Relaxed surfaces of Ni2TiTeRe2O14 (R3)

Miller indices refer to the conventional cell with roughly a = 5.1 Å, c = 35.0 Å. A slab's termination, or an adsorbate's site, needn't be the most stable one. Unless it was free, the lattice is the bulk crystal's, which may come from another functional.

A (0001) slab (2 Ni, 14 O, 2 Re, 1 Te and 1 Ti atoms), relaxed in r2SCAN+rVV10+U with the first 8 atoms held:
20
Lattice="5.1216 0 0 -2.5608 4.4354 0 0 0 26.4043" pbc="T T F"
O -0.777 1.572 12.054
O 1.588 2.976 12.054
O -0.811 4.323 12.054
Ti 0 0 12.836
Te 0 2.957 13.224
O 0.564 1.409 14.17
O -1.623 3.242 14.17
O 1.059 4.219 14.17
O 0 0 7.372
Re 0 0 9.065
O 3.498 0.187 9.665
O 0.974 1.312 9.665
O 3.21 2.936 9.665
Ni 2.561 1.478 10.928
Ni 0 0 15.606
O 1.62 0.131 16.757
O 4.198 1.338 16.757
O 1.864 2.967 16.757
Re 2.561 1.478 17.329
O 2.561 1.478 19.021

A (0001) slab (4 Ni, 28 O, 4 Re, 2 Te and 2 Ti atoms), relaxed in r2SCAN+rVV10+U with the first 25 atoms held:
40
Lattice="5.1216 0 0 -2.5608 4.4354 0 0 0 38.1308" pbc="T T F"
Ti 0 0 12.836
Te 0 2.957 13.224
O 0.564 1.409 14.17
O -1.623 3.242 14.17
O 1.059 4.219 14.17
Ni 0 0 15.606
O 1.606 0.155 16.762
O 4.184 1.314 16.762
O 1.892 2.967 16.762
Re 2.561 1.478 17.352
O 2.561 1.478 19.054
O 0 2.957 19.076
Re 0 2.957 20.78
O 0.624 1.458 21.395
O -1.611 3.166 21.395
O 0.986 4.247 21.395
Ni 0 0 22.662
O 1.783 0.093 23.78
O 4.149 1.498 23.78
O 1.75 2.844 23.78
Ti 0 2.957 24.562
Te 2.561 1.478 24.951
O 0.938 1.764 25.897
O -1.502 2.741 25.897
O 0.564 4.366 25.897
O 0 0 7.373
Re 0 0 9.066
O 3.498 0.187 9.666
O 0.974 1.312 9.666
O 3.21 2.936 9.666
Ni 2.561 1.478 10.928
O -0.778 1.571 12.054
O 1.59 2.976 12.054
O -0.811 4.324 12.054
Ni 0 2.957 27.333
O -0.696 1.488 28.484
O 1.62 3.088 28.484
O -0.924 4.294 28.484
Re 0 0 29.056
O 0 0 30.748
